Relaxed structures: Fd-3m Ge(111) on P-3m1 La2O3(01-11)

4 cells of Ge(111) on 2 of La2O3(01-11), with [10-1] along [2-1-10]; the film is strained by +0.5% and −1.9% in the plane and +0.5% along its normal. The learned potential PET-MAD placed the film on the substrate, for up to three pairs of terminations. DFT then relaxed up to 6 Å on each side of the interface, with the rest of the substrate held and the rest of the film rigid, and the same atoms of each slab alone.

The interface (Ge56H4La28O42), relaxed in r2SCAN+rVV10:
130
Lattice="3.9241 0 0 0 13.9259 0 0 0 57.6" pbc="T T F"
O 1.96 5.966 7.011
O 3.922 12.929 7.011
La 3.919 4.836 7.596
La 1.957 11.799 7.596
O 1.967 2.831 8.021
O 0.005 9.794 8.021
La 3.922 1.047 8.155
La 1.96 8.01 8.155
O 0 6.905 8.801
O 1.962 13.868 8.801
O 0.001 4.345 9.869
O 1.963 11.308 9.869
La 1.962 3.181 10.492
La 3.924 10.145 10.492
O 3.923 1.306 10.7
O 1.961 8.269 10.7
La 0.001 6.434 11.082
La 1.963 13.397 11.082
O 1.964 5.313 11.724
O 0.002 12.276 11.724
O 1.962 2.653 12.819
O 0 9.616 12.819
La 0 1.525 13.486
La 1.962 8.488 13.486
O 0 6.634 13.747
O 1.962 13.597 13.747
La 1.962 4.781 14.008
La 0 11.744 14.008
O 0 3.653 14.676
O 1.962 10.616 14.676
O 0 0.994 15.785
O 1.962 7.957 15.785
La 0 6.83 16.452
La 1.962 13.793 16.452
O 1.962 4.976 16.713
O 0 11.939 16.713
La 0 3.122 16.974
La 1.962 10.085 16.974
O 1.962 1.995 17.642
O 0 8.957 17.642
O 0 6.298 18.751
O 1.962 13.261 18.751
La 1.962 5.171 19.418
La 0 12.134 19.418
O 0 3.317 19.679
O 1.962 10.28 19.679
La 1.962 1.463 19.941
La 0 8.426 19.941
O 0 0.336 20.608
O 1.962 7.299 20.608
O 1.725 4.588 21.703
O 0.235 11.552 21.703
La 3.67 3.469 22.472
La 2.215 10.431 22.473
O 1.709 1.785 22.822
O 0.256 8.75 22.821
La 1.636 6.695 22.904
La 0.321 13.657 22.904
O 3.603 5.575 23.573
O 2.279 12.537 23.574
O 3.45 3.119 24.919
O 2.438 10.082 24.921
O 1.455 6.854 25.341
O 0.504 13.818 25.341
La 1.455 2.053 25.578
La 0.509 9.017 25.582
La 3.391 5.406 25.9
La 2.494 12.369 25.901
O 1.377 4.193 26.864
O 0.584 11.158 26.866
Ge 2.921 0.902 28.318
Ge 2.962 7.865 28.317
Ge 1.167 4.271 28.717
Ge 0.794 11.234 28.718
Ge 0.97 1.922 29.413
Ge 3.09 5.61 29.384
Ge 0.988 8.883 29.413
Ge 2.794 12.573 29.384
Ge 3.002 5.529 31.84
Ge 0.991 8.991 31.85
Ge 2.881 12.491 31.84
Ge 0.967 2.026 31.85
Ge 2.937 3.216 32.668
Ge 1.028 6.699 32.685
Ge 2.946 10.179 32.668
Ge 0.93 13.659 32.685
Ge 2.941 3.237 35.125
Ge 0.979 6.719 35.125
Ge 2.941 10.2 35.125
Ge 0.979 13.682 35.125
Ge 2.941 0.931 35.958
Ge 0.979 4.413 35.958
Ge 2.941 7.894 35.958
Ge 0.979 11.376 35.958
Ge 2.941 0.916 38.409
Ge 0.979 4.398 38.409
Ge 2.941 7.879 38.409
Ge 0.979 11.361 38.409
Ge 0.979 2.092 39.242
Ge 2.941 5.573 39.242
Ge 0.979 9.055 39.242
Ge 2.941 12.536 39.242
Ge 0.979 2.077 41.694
Ge 2.941 5.558 41.694
Ge 0.979 9.04 41.694
Ge 2.941 12.521 41.694
Ge 2.941 3.252 42.526
Ge 0.979 6.734 42.526
Ge 2.941 10.215 42.526
Ge 0.979 13.697 42.526
Ge 2.942 3.259 44.976
Ge 0.98 6.74 44.976
Ge 2.942 10.222 44.976
Ge 0.98 13.703 44.976
Ge 2.941 0.955 45.808
Ge 0.979 4.437 45.808
Ge 2.941 7.918 45.808
Ge 0.979 11.4 45.808
Ge 2.942 0.96 48.253
Ge 0.98 4.442 48.253
Ge 2.942 7.923 48.253
Ge 0.98 11.405 48.253
Ge 0.98 2.138 49.046
Ge 2.942 5.62 49.046
Ge 0.98 9.101 49.046
Ge 2.942 12.583 49.046
H 0.98 2.145 50.588
H 2.942 5.626 50.588
H 0.98 9.108 50.588
H 2.942 12.589 50.588

The strained slab of Fd-3m Ge(111) alone (Ge56H4), relaxed in r2SCAN+rVV10:
60
Lattice="3.9241 0 0 0 13.9259 0 0 0 35.84" pbc="T T F"
Ge 2.934 0.719 6.689
Ge 2.934 7.682 6.689
Ge 0.972 4.087 7.675
Ge 0.972 11.05 7.675
Ge 0.972 1.681 7.858
Ge 2.934 5.5 7.941
Ge 0.972 8.644 7.858
Ge 2.934 12.463 7.941
Ge 0.971 2.081 10.354
Ge 2.933 5.53 10.438
Ge 0.971 9.044 10.354
Ge 2.933 12.493 10.438
Ge 2.933 3.224 11.239
Ge 0.971 6.736 11.232
Ge 2.933 10.187 11.239
Ge 0.971 13.7 11.232
Ge 2.933 3.234 13.688
Ge 0.971 6.715 13.688
Ge 2.933 10.197 13.688
Ge 0.971 13.678 13.688
Ge 2.933 0.928 14.521
Ge 0.971 4.41 14.521
Ge 2.933 7.891 14.521
Ge 0.971 11.372 14.521
Ge 2.933 0.913 16.972
Ge 0.971 4.394 16.972
Ge 2.933 7.876 16.972
Ge 0.971 11.357 16.972
Ge 0.971 2.088 17.805
Ge 2.933 5.57 17.805
Ge 0.971 9.051 17.805
Ge 2.933 12.533 17.805
Ge 0.971 2.074 20.256
Ge 2.933 5.555 20.256
Ge 0.971 9.036 20.256
Ge 2.933 12.518 20.256
Ge 2.933 3.249 21.089
Ge 0.971 6.73 21.089
Ge 2.933 10.212 21.089
Ge 0.971 13.693 21.089
Ge 2.933 3.256 23.539
Ge 0.971 6.737 23.539
Ge 2.933 10.219 23.539
Ge 0.971 13.7 23.539
Ge 2.933 0.952 24.371
Ge 0.971 4.434 24.371
Ge 2.933 7.915 24.371
Ge 0.971 11.396 24.371
Ge 2.934 0.957 26.816
Ge 0.972 4.438 26.816
Ge 2.934 7.92 26.816
Ge 0.972 11.401 26.816
Ge 0.972 2.135 27.608
Ge 2.934 5.616 27.608
Ge 0.972 9.098 27.608
Ge 2.934 12.579 27.608
H 0.972 2.141 29.151
H 2.934 5.623 29.151
H 0.972 9.104 29.151
H 2.934 12.586 29.151
